Relaxed point defects in Ba2ZnS3 (Pnma)

Each is one defect in a periodic cell, named by the atoms that it adds and removes. Nearby atoms may have rearranged, and its site needn't be the most stable one. Unless it was free, the lattice is the bulk crystal's, which may come from another functional.

One S vacancy (Ba24S35Zn12, charge +2), relaxed in r2SCAN:
71
Lattice="-8.8502 -4.2646 0 -8.8502 8.5291 0 0 -4.2646 -17.0809" pbc="T T T"
Ba -10.915 -1.158 -16.38
Ba -10.912 3.314 -16.376
Ba -10.986 -5.319 -16.347
S -7.573 -5.381 -15.882
S -7.577 3.245 -15.889
S -7.707 -1.082 -15.832
S -13.296 -3.315 -15.362
S -4.431 -3.085 -15.367
Zn -5.777 -4.773 -14.7
Zn -14.629 -1.618 -14.693
Zn -5.648 -1.072 -14.749
Ba -16.988 1.064 -13.457
Ba -8.265 -3.135 -13.366
Ba -8.264 1.007 -13.372
S -10.44 -5.341 -13.18
S -10.58 -1.033 -13.177
S -10.512 3.175 -13.216
S -5.978 -5.339 -12.53
S -6.055 -1.067 -12.451
S -14.827 -1.045 -12.528
Ba -12.565 -3.237 -12.122
Ba -3.7 -3.172 -12.145
Ba -12.549 1.08 -11.993
Zn -10.069 3.23 -10.864
Zn -10.063 -5.347 -10.849
Zn -10.097 -1.074 -10.811
S -8.969 -3.185 -10.294
S -8.982 1.07 -10.301
S -8.924 5.317 -10.333
S -3.264 -1.087 -9.765
S -12.123 3.22 -9.761
S -12.154 -1.079 -9.74
Ba -6.639 -5.31 -9.288
Ba -6.634 -1.054 -9.291
Ba -6.65 3.193 -9.276
Ba -11.092 -3.214 -7.754
Ba -11.065 5.328 -7.752
Ba -11.081 1.07 -7.748
S -5.57 -3.188 -7.325
S -14.425 1.082 -7.333
S -5.571 1.067 -7.319
S -8.765 -5.327 -6.82
S -8.775 -1.062 -6.827
S -8.762 3.202 -6.801
Zn -7.646 -3.19 -6.28
Zn -7.634 1.063 -6.251
Zn -7.632 5.336 -6.251
Ba -5.147 -1.073 -4.905
Ba -14.002 3.209 -4.908
Ba -5.146 3.203 -4.916
S -2.849 1.047 -4.603
S -11.699 1.091 -4.6
S -11.689 5.325 -4.585
S -7.272 -3.195 -3.968
S -7.249 1.059 -3.933
S -7.253 5.338 -3.927
Ba -9.567 -1.06 -3.697
Ba -0.709 -1.069 -3.678
Ba -9.547 3.205 -3.667
Zn -12.048 1.066 -2.3
Zn -3.203 1.072 -2.31
Zn -12.043 5.33 -2.279
S -4.308 3.197 -1.736
S -4.309 -1.089 -1.645
S -13.169 3.23 -1.647
S -9.953 -3.171 -1.246
S -9.955 1.057 -1.249
S -9.984 5.346 -1.171
Ba -6.703 -3.197 -0.955
Ba -6.63 1.086 -0.824
Ba -6.636 5.288 -0.818

One S vacancy (Ba24S35Zn12, charge -2), loosely relaxed in r2SCAN:
71
Lattice="-8.8502 -4.2646 0 -8.8502 8.5291 0 0 -4.2646 -17.0809" pbc="T T T"
Ba -11.018 -5.332 -16.283
Ba -11.112 -1.12 -16.281
Ba -11.094 3.249 -16.295
S -7.705 -1.075 -15.855
S -7.788 -5.308 -15.834
S -7.782 3.196 -15.835
S -13.287 -3.361 -15.378
S -4.441 -3.045 -15.371
Zn -5.332 -5.632 -14.923
Zn -14.16 -0.731 -14.941
Zn -5.561 -1.07 -14.817
Ba -8.082 -3.219 -13.455
Ba -8.072 1.104 -13.479
Ba -16.945 1.069 -13.438
S -10.404 -1.033 -13.163
S -10.435 -5.326 -13.115
S -10.428 3.19 -13.145
S -6.016 -1.052 -12.451
S -6.08 -5.305 -12.367
S -14.917 -1.076 -12.384
Ba -12.643 1.071 -12.368
Ba -12.578 -3.162 -12.264
Ba -3.739 -3.223 -12.253
Zn -10.067 -1.033 -10.862
Zn -10.07 3.178 -10.852
Zn -10.074 -5.328 -10.833
S -8.956 -3.183 -10.257
S -8.929 1.065 -10.257
S -8.965 5.324 -10.242
S -12.136 -1.054 -9.786
S -3.302 -1.068 -9.766
S -12.139 3.173 -9.776
Ba -6.658 -5.33 -9.313
Ba -6.638 -1.063 -9.341
Ba -6.647 3.218 -9.32
Ba -11.085 -3.196 -7.809
Ba -11.085 1.06 -7.804
Ba -11.094 5.319 -7.799
S -5.6 -3.189 -7.305
S -14.454 1.078 -7.29
S -5.6 1.068 -7.311
S -8.792 -5.327 -6.759
S -8.774 -1.063 -6.782
S -8.789 3.2 -6.765
Zn -7.657 -3.198 -6.202
Zn -7.658 1.07 -6.215
Zn -7.668 5.332 -6.207
Ba -5.155 -1.069 -4.906
Ba -14.01 3.198 -4.9
Ba -5.16 3.201 -4.912
S -2.839 1.064 -4.66
S -11.688 1.064 -4.649
S -11.691 5.324 -4.637
S -7.258 -3.205 -3.888
S -7.261 1.064 -3.902
S -7.272 5.33 -3.89
Ba -9.567 -1.072 -3.623
Ba -0.732 -1.068 -3.594
Ba -9.58 3.201 -3.605
Zn -12.086 1.044 -2.32
Zn -3.227 1.089 -2.33
Zn -12.087 5.326 -2.318
S -4.342 -1.065 -1.797
S -13.197 3.194 -1.796
S -4.361 3.196 -1.814
S -10.014 -3.195 -1.271
S -10.015 1.073 -1.272
S -10.057 5.321 -1.202
Ba -6.613 1.032 -0.669
Ba -6.622 5.364 -0.659
Ba -6.546 -3.198 -0.55

One S vacancy (Ba24S35Zn12, charge +1, atomic moments summing to 0.3 μB), relaxed in r2SCAN:
71
Lattice="-8.8502 -4.2646 0 -8.8502 8.5291 0 0 -4.2646 -17.0809" pbc="T T T"
Ba -11.018 -5.324 -16.332
Ba -10.984 -1.125 -16.35
Ba -10.991 3.274 -16.346
S -7.639 -5.346 -15.868
S -7.634 3.213 -15.871
S -7.711 -1.077 -15.841
S -13.329 -3.278 -15.347
S -4.472 -3.124 -15.349
Zn -5.641 -1.072 -14.757
Zn -5.682 -5.019 -14.747
Zn -14.521 -1.374 -14.745
Ba -16.975 1.064 -13.459
Ba -8.198 -3.167 -13.408
Ba -8.191 1.039 -13.412
S -10.436 -5.337 -13.174
S -10.509 -1.045 -13.17
S -10.472 3.187 -13.196
S -6.003 -5.322 -12.491
S -14.847 -1.066 -12.493
S -6.039 -1.066 -12.449
Ba -3.697 -3.182 -12.161
Ba -12.554 -3.222 -12.148
Ba -12.562 1.074 -12.121
Zn -10.059 -5.342 -10.853
Zn -10.064 3.207 -10.864
Zn -10.079 -1.064 -10.829
S -8.956 -3.19 -10.292
S -8.953 1.068 -10.296
S -8.93 5.32 -10.313
S -12.145 -1.066 -9.761
S -3.266 -1.08 -9.765
S -12.126 3.197 -9.777
Ba -6.637 -5.317 -9.295
Ba -6.634 -1.054 -9.298
Ba -6.638 3.201 -9.289
Ba -11.083 -3.203 -7.77
Ba -11.078 1.065 -7.77
Ba -11.068 5.321 -7.77
S -5.572 -3.188 -7.323
S -14.43 1.08 -7.323
S -5.575 1.072 -7.318
S -8.766 -5.325 -6.805
S -8.769 -1.061 -6.808
S -8.762 3.203 -6.796
Zn -7.639 -3.19 -6.259
Zn -7.636 1.067 -6.24
Zn -7.637 5.337 -6.237
Ba -5.146 -1.067 -4.905
Ba -14.001 3.207 -4.905
Ba -5.145 3.203 -4.913
S -11.691 1.079 -4.616
S -2.84 1.058 -4.614
S -11.686 5.329 -4.605
S -7.264 -3.194 -3.936
S -7.255 1.065 -3.923
S -7.257 5.334 -3.917
Ba -9.568 -1.062 -3.665
Ba -0.714 -1.064 -3.656
Ba -9.561 3.204 -3.653
Zn -12.063 1.068 -2.311
Zn -3.21 1.072 -2.311
Zn -12.06 5.329 -2.295
S -4.326 -1.076 -1.695
S -13.184 3.217 -1.694
S -4.323 3.199 -1.743
S -9.979 -3.185 -1.228
S -9.987 1.069 -1.235
S -10.005 5.342 -1.188
Ba -6.676 -3.199 -0.841
Ba -6.642 1.08 -0.793
Ba -6.645 5.301 -0.787

One S vacancy (Ba24S35Zn12, charge -1, atomic moments summing to 0.5 μB), loosely relaxed in r2SCAN:
71
Lattice="-8.8502 -4.2646 0 -8.8502 8.5291 0 0 -4.2646 -17.0809" pbc="T T T"
Ba -11.045 -5.327 -16.288
Ba -11.098 -1.103 -16.288
Ba -11.087 3.237 -16.291
S -7.71 -1.078 -15.855
S -7.701 -5.327 -15.826
S -7.707 3.204 -15.834
S -13.342 -3.293 -15.35
S -4.485 -3.113 -15.346
Zn -5.448 -5.555 -14.853
Zn -14.289 -0.81 -14.864
Zn -5.578 -1.073 -14.812
Ba -8.088 -3.212 -13.456
Ba -8.079 1.089 -13.472
Ba -16.952 1.064 -13.444
S -10.415 -1.044 -13.171
S -10.433 3.188 -13.166
S -10.429 -5.328 -13.146
S -6.012 -1.06 -12.458
S -6.037 -5.32 -12.436
S -14.884 -1.067 -12.442
Ba -12.603 1.064 -12.281
Ba -12.566 -3.178 -12.23
Ba -3.721 -3.212 -12.224
Zn -10.068 -5.328 -10.85
Zn -10.059 -1.047 -10.866
Zn -10.065 3.183 -10.86
S -8.945 -3.189 -10.28
S -8.929 1.067 -10.279
S -8.953 5.323 -10.274
S -12.127 -1.057 -9.785
S -3.286 -1.071 -9.774
S -12.132 3.179 -9.782
Ba -6.642 -5.322 -9.323
Ba -6.631 -1.058 -9.33
Ba -6.635 3.209 -9.326
Ba -11.08 -3.201 -7.799
Ba -11.077 1.062 -7.792
Ba -11.086 5.323 -7.789
S -5.598 -3.189 -7.309
S -14.45 1.077 -7.303
S -5.594 1.073 -7.313
S -8.779 -5.325 -6.779
S -8.769 -1.061 -6.791
S -8.776 3.203 -6.778
Zn -7.656 -3.195 -6.212
Zn -7.651 1.073 -6.219
Zn -7.659 5.336 -6.211
Ba -5.155 -1.066 -4.903
Ba -14.008 3.202 -4.898
Ba -5.156 3.201 -4.904
S -11.691 1.071 -4.633
S -2.841 1.062 -4.642
S -11.691 5.326 -4.622
S -7.264 -3.2 -3.894
S -7.262 1.066 -3.904
S -7.269 5.332 -3.894
Ba -9.576 -1.064 -3.639
Ba -0.733 -1.069 -3.621
Ba -9.576 3.202 -3.616
Zn -12.083 1.057 -2.313
Zn -3.23 1.083 -2.325
Zn -12.088 5.327 -2.306
S -4.341 -1.068 -1.76
S -13.201 3.202 -1.757
S -4.349 3.198 -1.777
S -10.016 -3.194 -1.243
S -10.018 1.072 -1.24
S -10.048 5.333 -1.192
Ba -6.626 -3.199 -0.663
Ba -6.625 1.046 -0.709
Ba -6.632 5.341 -0.701

One Ba vacancy (Ba23S36Zn12, charge -2), relaxed in r2SCAN:
71
Lattice="-8.8502 -4.2646 0 -8.8502 8.5291 0 0 -4.2646 -17.0809" pbc="T T T"
Ba -11.068 -5.321 -16.339
Ba -11.043 -1.039 -16.342
Ba -11.016 3.182 -16.332
S -7.667 -5.334 -15.901
S -7.746 -1.067 -15.789
S -7.743 3.186 -15.78
S -13.295 -3.201 -15.263
S -4.493 -3.187 -15.322
S -13.349 1.053 -15.314
Zn -5.619 -5.333 -14.818
Zn -14.505 -1.149 -14.821
Zn -5.663 -0.983 -14.821
Ba -8.12 -3.188 -13.469
Ba -16.961 1.056 -13.464
Ba -8.136 1.061 -13.487
S -10.427 -5.338 -13.155
S -10.45 -1.061 -13.134
S -10.455 3.202 -13.136
S -6 -5.325 -12.473
S -14.858 -1.074 -12.441
S -6.011 -1.061 -12.437
Ba -12.549 -3.205 -12.175
Ba -3.708 -3.191 -12.19
Ba -12.56 1.059 -12.186
Zn -10.054 -5.341 -10.848
Zn -10.062 -1.065 -10.84
Zn -10.064 3.194 -10.838
S -8.937 -3.202 -10.281
S -8.942 1.064 -10.282
S -8.929 5.326 -10.275
S -3.264 -1.081 -9.757
S -12.131 3.195 -9.76
S -12.12 -1.074 -9.746
Ba -6.627 -5.316 -9.324
Ba -6.639 -1.057 -9.306
Ba -6.635 3.194 -9.315
Ba -11.066 -3.21 -7.764
Ba -11.08 1.064 -7.757
Ba -11.069 5.321 -7.763
S -14.422 1.072 -7.36
S -5.581 -3.191 -7.329
S -5.585 1.076 -7.311
S -8.767 -5.316 -6.847
S -8.778 -1.06 -6.8
S -8.789 3.185 -6.838
Zn -7.651 -3.203 -6.255
Zn -7.664 1.086 -6.24
Zn -7.631 5.326 -6.246
Ba -5.153 -1.059 -4.887
Ba -14.008 3.185 -4.868
Ba -5.146 3.205 -4.86
S -2.797 1.029 -4.657
S -11.691 5.348 -4.665
S -11.676 1.076 -4.62
S -7.273 -3.191 -3.95
S -7.269 5.313 -3.995
S -7.287 1.068 -3.935
Ba -9.595 -1.063 -3.607
Ba -0.671 -1.119 -3.604
Ba -9.558 3.244 -3.584
Zn -3.208 1.048 -2.321
Zn -12.132 1.085 -2.275
Zn -12.097 5.32 -2.309
S -4.378 -1.042 -1.762
S -4.246 3.139 -1.792
S -13.165 3.226 -1.791
S -10.065 5.358 -1.251
S -9.972 -3.216 -1.239
S -10.016 1.077 -1.236
Ba -6.647 -3.388 -0.75
Ba -6.642 1.242 -0.755

One Ba vacancy (Ba23S36Zn12, charge -1, atomic moments summing to 0.7 μB), relaxed in r2SCAN:
71
Lattice="-8.8502 -4.2646 0 -8.8502 8.5291 0 0 -4.2646 -17.0809" pbc="T T T"
Ba -11.061 -5.33 -16.334
Ba -11.037 -1.064 -16.292
Ba -11.044 3.2 -16.307
S -7.669 -5.336 -15.91
S -7.749 -1.058 -15.788
S -7.747 3.166 -15.799
S -13.29 -3.206 -15.277
S -4.507 -3.186 -15.333
S -13.369 1.042 -15.33
Zn -5.622 -5.333 -14.819
Zn -14.505 -1.172 -14.831
Zn -5.658 -0.979 -14.822
Ba -8.117 -3.194 -13.47
Ba -16.964 1.061 -13.468
Ba -8.142 1.058 -13.461
S -10.421 -5.336 -13.156
S -10.443 -1.066 -13.124
S -10.446 3.204 -13.137
S -6.012 -5.33 -12.48
S -14.868 -1.075 -12.465
S -6.018 -1.06 -12.455
Ba -12.55 -3.206 -12.185
Ba -3.712 -3.192 -12.202
Ba -12.563 1.061 -12.194
Zn -10.057 -5.34 -10.846
Zn -10.064 -1.066 -10.823
Zn -10.066 3.195 -10.831
S -8.936 -3.201 -10.282
S -8.944 1.064 -10.268
S -8.931 5.326 -10.284
S -12.132 -1.072 -9.754
S -3.271 -1.078 -9.764
S -12.132 3.193 -9.759
Ba -6.627 -5.324 -9.32
Ba -6.634 -1.054 -9.309
Ba -6.634 3.2 -9.315
Ba -11.071 -3.208 -7.76
Ba -11.082 1.059 -7.753
Ba -11.07 5.326 -7.765
S -5.581 -3.191 -7.33
S -14.422 1.069 -7.348
S -5.589 1.078 -7.318
S -8.764 -5.318 -6.833
S -8.772 -1.061 -6.806
S -8.783 3.188 -6.829
Zn -7.649 -3.201 -6.251
Zn -7.661 1.084 -6.238
Zn -7.632 5.325 -6.247
Ba -5.147 -1.054 -4.901
Ba -13.996 3.188 -4.889
Ba -5.133 3.203 -4.869
S -2.797 1.031 -4.651
S -11.687 5.349 -4.66
S -11.676 1.076 -4.619
S -7.269 5.321 -3.984
S -7.263 -3.195 -3.941
S -7.278 1.068 -3.931
Ba -9.589 -1.066 -3.613
Ba -0.677 -1.101 -3.612
Ba -9.56 3.23 -3.593
Zn -12.115 1.067 -2.28
Zn -3.2 1.057 -2.325
Zn -12.121 5.35 -2.341
S -4.361 -1.047 -1.753
S -4.239 3.145 -1.784
S -13.11 3.247 -1.775
S -9.977 -3.227 -1.228
S -10.018 1.083 -1.222
S -10.103 5.338 -1.23
Ba -6.655 -3.354 -0.753
Ba -6.634 1.24 -0.754

One Zn vacancy (Ba24S36Zn11, charge -2), loosely relaxed in r2SCAN:
71
Lattice="-8.8502 -4.2646 0 -8.8502 8.5291 0 0 -4.2646 -17.0809" pbc="T T T"
Ba -11.048 -5.329 -16.331
Ba -11.062 -1.057 -16.342
Ba -11.061 3.209 -16.334
S -7.679 -5.339 -15.859
S -7.687 -1.097 -15.837
S -7.689 3.21 -15.834
S -13.34 -3.208 -15.303
S -4.505 -3.202 -15.324
S -13.36 1.065 -15.315
Zn -5.621 -5.332 -14.754
Zn -5.62 -1.073 -14.765
Zn -14.473 -1.07 -14.75
Ba -8.121 -3.206 -13.444
Ba -16.956 1.069 -13.437
Ba -8.121 1.062 -13.446
S -10.427 -5.342 -13.169
S -10.446 -1.067 -13.201
S -10.429 3.21 -13.188
S -6.007 -1.071 -12.452
S -6.008 -5.323 -12.439
S -14.86 -1.068 -12.443
Ba -12.546 -3.211 -12.16
Ba -3.693 -3.202 -12.147
Ba -12.549 1.076 -12.144
Zn -10.044 -1.075 -10.87
Zn -10.021 3.189 -10.862
Zn -10.027 -5.316 -10.836
S -8.921 1.043 -10.353
S -8.919 -3.184 -10.343
S -8.884 5.335 -10.326
S -12.12 -1.098 -9.844
S -3.231 -1.109 -9.759
S -12.056 3.255 -9.778
Ba -6.638 -1.074 -9.29
Ba -6.634 -5.353 -9.162
Ba -6.648 3.234 -9.181
Ba -11.13 -3.172 -7.757
Ba -11.12 1.03 -7.786
Ba -10.82 5.322 -7.696
S -14.248 1.066 -7.39
S -5.57 -3.148 -7.301
S -5.593 1.021 -7.304
S -8.854 -5.089 -6.836
S -8.815 -1.07 -6.812
S -8.833 2.966 -6.831
Zn -7.707 -3.144 -6.286
Zn -7.728 1.01 -6.271
Ba -14.141 3.118 -4.974
Ba -5.312 3.287 -4.953
Ba -5.141 -1.078 -4.913
S -11.726 1.062 -4.59
S -2.891 1.098 -4.605
S -11.723 5.294 -4.622
S -7.276 -3.156 -3.926
S -7.267 1.008 -3.921
Ba -9.606 -1.061 -3.662
Ba -0.679 -1.103 -3.732
Ba -9.516 3.228 -3.731
S -7.232 5.339 -3.71
Zn -12.082 1.086 -2.313
Zn -3.234 1.068 -2.314
Zn -12.068 5.313 -2.317
S -4.354 -1.068 -1.73
S -13.198 3.211 -1.725
S -4.331 3.191 -1.711
S -10.001 -3.204 -1.239
S -10 1.081 -1.228
S -10.026 5.344 -1.209
Ba -6.648 -3.217 -0.807
Ba -6.645 1.067 -0.807
Ba -6.627 5.321 -0.74

One Zn vacancy (Ba24S36Zn11, charge -1, atomic moments summing to 0.6 μB), relaxed in r2SCAN:
71
Lattice="-8.8502 -4.2646 0 -8.8502 8.5291 0 0 -4.2646 -17.0809" pbc="T T T"
Ba -11.042 -5.328 -16.331
Ba -11.051 -1.055 -16.341
Ba -11.05 3.207 -16.335
S -7.683 -5.341 -15.851
S -7.682 -1.079 -15.844
S -7.686 3.197 -15.839
S -13.345 -3.205 -15.318
S -4.498 -3.202 -15.323
S -13.357 1.064 -15.32
Zn -5.621 -5.33 -14.758
Zn -14.472 -1.071 -14.753
Zn -5.619 -1.075 -14.759
Ba -8.126 -3.201 -13.445
Ba -16.966 1.066 -13.438
Ba -8.124 1.059 -13.441
S -10.435 -5.338 -13.17
S -10.453 -1.065 -13.194
S -10.436 3.202 -13.168
S -6.013 -5.324 -12.439
S -14.862 -1.072 -12.443
S -6.008 -1.068 -12.447
Ba -12.548 -3.209 -12.158
Ba -12.557 1.074 -12.152
Ba -3.694 -3.202 -12.143
Zn -10.058 -1.065 -10.87
Zn -10.052 -5.321 -10.846
Zn -10.044 3.176 -10.848
S -8.951 -3.179 -10.325
S -8.935 1.041 -10.326
S -8.906 5.321 -10.315
S -12.131 -1.063 -9.801
S -3.24 -1.107 -9.747
S -12.087 3.215 -9.735
Ba -6.621 -1.067 -9.296
Ba -6.68 -5.314 -9.221
Ba -6.673 3.186 -9.238
Ba -11.125 -3.181 -7.757
Ba -11.066 1.044 -7.755
Ba -10.83 5.328 -7.706
S -14.329 1.065 -7.352
S -5.57 -3.161 -7.311
S -5.58 1.033 -7.317
S -8.832 -5.089 -6.84
S -8.799 -1.068 -6.819
S -8.801 2.967 -6.835
Zn -7.698 -3.141 -6.276
Zn -7.703 1.002 -6.27
Ba -5.147 -1.073 -4.908
Ba -14.101 3.18 -4.934
Ba -5.26 3.222 -4.919
S -11.732 1.063 -4.612
S -2.883 1.088 -4.609
S -11.706 5.304 -4.63
S -7.268 -3.155 -3.919
S -7.264 1.014 -3.918
S -7.223 5.335 -3.808
Ba -9.599 -1.064 -3.65
Ba -0.689 -1.069 -3.728
Ba -9.533 3.201 -3.728
Zn -12.08 1.088 -2.322
Zn -3.229 1.059 -2.309
Zn -12.05 5.32 -2.323
S -4.338 -1.077 -1.731
S -13.192 3.217 -1.733
S -4.336 3.194 -1.726
S -10.004 -3.202 -1.23
S -10.009 1.083 -1.231
S -9.985 5.34 -1.242
Ba -6.655 -3.203 -0.797
Ba -6.649 1.05 -0.791
Ba -6.622 5.326 -0.756

One interstitial S atom (Ba24S37Zn12, charge -2), loosely relaxed in r2SCAN:
73
Lattice="-8.8502 -4.2646 0 -8.8502 8.5291 0 0 -4.2646 -17.0809" pbc="T T T"
S -4.924 -1.008 -16.943
Ba -10.944 -5.391 -16.427
Ba -11.157 -1.073 -16.279
Ba -11.077 3.154 -16.285
S -7.732 -5.408 -15.784
S -8.042 -1.035 -15.725
S -7.801 3.311 -15.746
S -13.378 1.055 -15.278
S -4.497 -3.612 -15.184
S -13.476 -2.778 -15.095
Zn -5.757 -0.932 -14.884
Zn -5.63 -5.484 -14.678
Zn -14.557 -0.872 -14.626
Ba -8.161 -3.203 -13.444
Ba -17.105 1.096 -13.351
Ba -8.15 1.104 -13.402
S -10.546 -5.292 -13.166
S -10.479 -1.036 -13.069
S -10.485 3.169 -13.088
S -6.026 -1.065 -12.548
S -6.121 -5.383 -12.343
S -14.997 -0.952 -12.29
Ba -3.78 -3.235 -12.222
Ba -12.64 -3.142 -12.167
Ba -12.615 1.068 -12.118
Zn -10.126 -5.328 -10.874
Zn -10.093 -1.071 -10.805
Zn -10.085 3.205 -10.806
S -8.958 -3.211 -10.276
S -8.95 1.061 -10.239
S -9.015 5.352 -10.229
S -3.329 -1.087 -9.783
S -12.148 -1.063 -9.703
S -12.15 3.195 -9.737
Ba -6.644 -1.078 -9.374
Ba -6.674 -5.335 -9.298
Ba -6.679 3.22 -9.266
Ba -11.057 -3.246 -7.821
Ba -11.046 1.084 -7.783
Ba -11.106 5.33 -7.761
S -5.603 1.014 -7.378
S -14.417 1.105 -7.354
S -5.599 -3.186 -7.336
S -8.739 -5.358 -6.811
S -8.772 -1.082 -6.829
S -8.749 3.215 -6.808
Zn -7.653 -3.201 -6.234
Zn -7.639 1.043 -6.242
Zn -7.616 5.322 -6.244
Ba -5.077 3.169 -5.09
Ba -5.152 -1.083 -4.927
Ba -13.985 3.199 -4.933
S -2.739 0.839 -4.793
S -11.607 1.234 -4.766
S -11.684 5.307 -4.64
S -7.226 1.056 -3.952
S -7.258 -3.204 -3.934
S -7.163 5.29 -3.94
Ba -9.638 -1.077 -3.697
Ba -0.649 -1.145 -3.666
Ba -9.491 3.213 -3.642
S -12.573 -1.124 -2.502
Zn -3.109 0.895 -2.433
Zn -11.987 1.153 -2.405
Zn -12.101 5.302 -2.322
S -4.347 -1.105 -1.8
S -13.216 3.189 -1.795
S -9.915 -3.342 -1.282
S -9.957 1.146 -1.254
S -10.041 5.309 -1.257
Ba -6.66 -3.218 -0.736
Ba -6.632 1.043 -0.662
Ba -6.733 5.402 -0.633

One interstitial S atom (Ba24S37Zn12, charge -1, atomic moments summing to 0.7 μB), relaxed in r2SCAN:
73
Lattice="-8.8502 -4.2646 0 -8.8502 8.5291 0 0 -4.2646 -17.0809" pbc="T T T"
Ba -10.785 -5.562 -16.345
Ba -11.169 -1.157 -16.275
Ba -11.069 3.115 -16.283
S -7.637 -5.261 -15.864
S -7.889 -1.014 -15.821
S -7.837 3.419 -15.725
S -4.432 -3.365 -15.309
S -13.379 1.119 -15.283
S -13.581 -2.783 -15.013
Zn -5.684 -0.89 -14.951
Zn -5.574 -5.317 -14.747
Zn -14.601 -0.798 -14.621
Ba -8.13 -3.135 -13.477
Ba -8.109 1.134 -13.415
Ba -17.056 1.179 -13.355
S -10.504 -5.236 -13.165
S -10.454 -1.013 -13.104
S -10.454 3.222 -13.111
S -5.988 -1.039 -12.566
S -6.054 -5.285 -12.42
S -14.994 -0.883 -12.287
Ba -3.732 -3.181 -12.209
Ba -12.624 -3.111 -12.122
Ba -12.58 1.102 -12.129
Zn -10.109 -5.298 -10.856
Zn -10.084 -1.046 -10.811
Zn -10.084 3.21 -10.814
S -8.949 -3.198 -10.29
S -8.947 1.068 -10.249
S -9.008 5.366 -10.244
S -3.32 -1.073 -9.773
S -12.138 -1.053 -9.709
S -12.142 3.198 -9.73
Ba -6.647 -1.091 -9.373
Ba -6.645 -5.346 -9.324
Ba -6.693 3.201 -9.263
Ba -11.054 -3.236 -7.821
Ba -11.076 1.066 -7.751
Ba -11.11 5.33 -7.765
S -5.622 0.996 -7.364
S -5.607 -3.212 -7.345
S -14.436 1.063 -7.333
S -8.74 -5.391 -6.824
S -8.796 -1.104 -6.813
S -8.781 3.171 -6.78
Zn -7.664 -3.232 -6.252
Zn -7.666 0.994 -6.23
Zn -7.643 5.279 -6.235
Ba -5.135 3.101 -5.061
Ba -5.166 -1.133 -4.93
Ba -14.018 3.148 -4.91
S -2.744 0.827 -4.785
S -11.71 1.051 -4.637
S -11.697 5.231 -4.645
S -7.28 -3.254 -3.946
S -7.273 0.992 -3.928
S -7.211 5.209 -3.918
Ba -0.666 -1.215 -3.711
Ba -9.652 -1.154 -3.64
Ba -9.565 3.118 -3.615
Zn -3.079 0.728 -2.435
Zn -12.082 1.037 -2.275
S -3.98 2.84 -2.297
Zn -12.127 5.233 -2.334
S -4.342 -1.178 -1.789
S -13.261 3.156 -1.756
S -9.885 -3.436 -1.307
S -10.025 1.007 -1.218
S -10.085 5.242 -1.237
Ba -6.655 -3.147 -0.756
Ba -6.458 1.231 -0.731
Ba -6.96 5.575 -0.672
S -4.678 3.805 -0.032

One interstitial Ba atom (Ba25S36Zn12, charge +2), loosely relaxed in r2SCAN:
73
Lattice="-8.8502 -4.2646 0 -8.8502 8.5291 0 0 -4.2646 -17.0809" pbc="T T T"
Ba -2.7 -5.037 -16.606
Ba -11.438 -1.405 -16.569
Ba -10.988 -5.374 -16.268
S -7.673 -5.388 -15.849
S -7.675 -1.047 -15.787
S -7.585 3.132 -15.785
S -4.6 -3.162 -15.289
S -13.242 1.037 -15.321
Ba -9.744 1.084 -15.284
S -13.374 -3.28 -15.223
Zn -5.655 -5.373 -14.723
Zn -14.404 -1.083 -14.683
Zn -5.62 -1.085 -14.685
Ba -8.08 -3.224 -13.404
Ba -16.929 1.036 -13.401
S -10.37 -5.374 -13.144
S -10.31 -1.003 -13.111
S -10.291 3.12 -13.104
Ba -7.713 1.03 -12.853
S -5.956 -5.36 -12.443
S -5.845 -1.181 -12.352
S -14.688 -0.997 -12.376
Ba -3.589 -3.268 -12.133
Ba -12.372 -3.221 -12.097
Ba -12.474 1.083 -12.057
Zn -10 -5.383 -10.806
Zn -9.981 -1.077 -10.742
Zn -9.979 3.187 -10.736
S -8.901 -3.22 -10.281
S -8.877 5.298 -10.264
S -8.881 1.051 -10.089
S -12.06 -1.083 -9.731
S -3.211 -1.112 -9.745
S -12.065 3.171 -9.73
Ba -6.602 -5.348 -9.294
Ba -6.54 -1.13 -9.221
Ba -6.551 3.224 -9.215
Ba -11.033 -3.235 -7.755
Ba -11.069 1.035 -7.703
Ba -11.043 5.306 -7.738
S -5.551 -3.254 -7.297
S -14.414 1.066 -7.279
S -5.547 1.061 -7.31
S -8.744 -5.365 -6.79
S -8.721 -1.1 -6.804
S -8.751 3.185 -6.784
Zn -7.63 1.057 -6.255
Zn -7.634 -3.241 -6.231
Zn -7.643 5.302 -6.216
Ba -5.176 -1.083 -4.965
Ba -14.015 3.163 -4.937
Ba -5.166 3.172 -4.914
S -2.844 1.047 -4.658
S -11.685 1.02 -4.64
S -11.707 5.306 -4.626
S -7.251 -3.245 -3.918
S -7.269 1.057 -3.93
S -7.283 5.298 -3.889
Ba -9.525 -1.106 -3.716
Ba -0.729 -1.091 -3.671
Ba -9.588 3.177 -3.665
Zn -12.071 0.928 -2.395
Zn -3.252 1.126 -2.406
Zn -12.174 5.32 -2.377
S -4.495 -1.058 -1.864
S -13.277 3.146 -1.836
S -4.358 3.166 -1.717
S -10.036 -3.187 -1.282
S -10.016 0.977 -1.276
S -10.163 5.327 -1.184
Ba -6.711 -3.247 -0.796
Ba -6.734 1.056 -0.787
Ba -6.571 5.276 -0.834
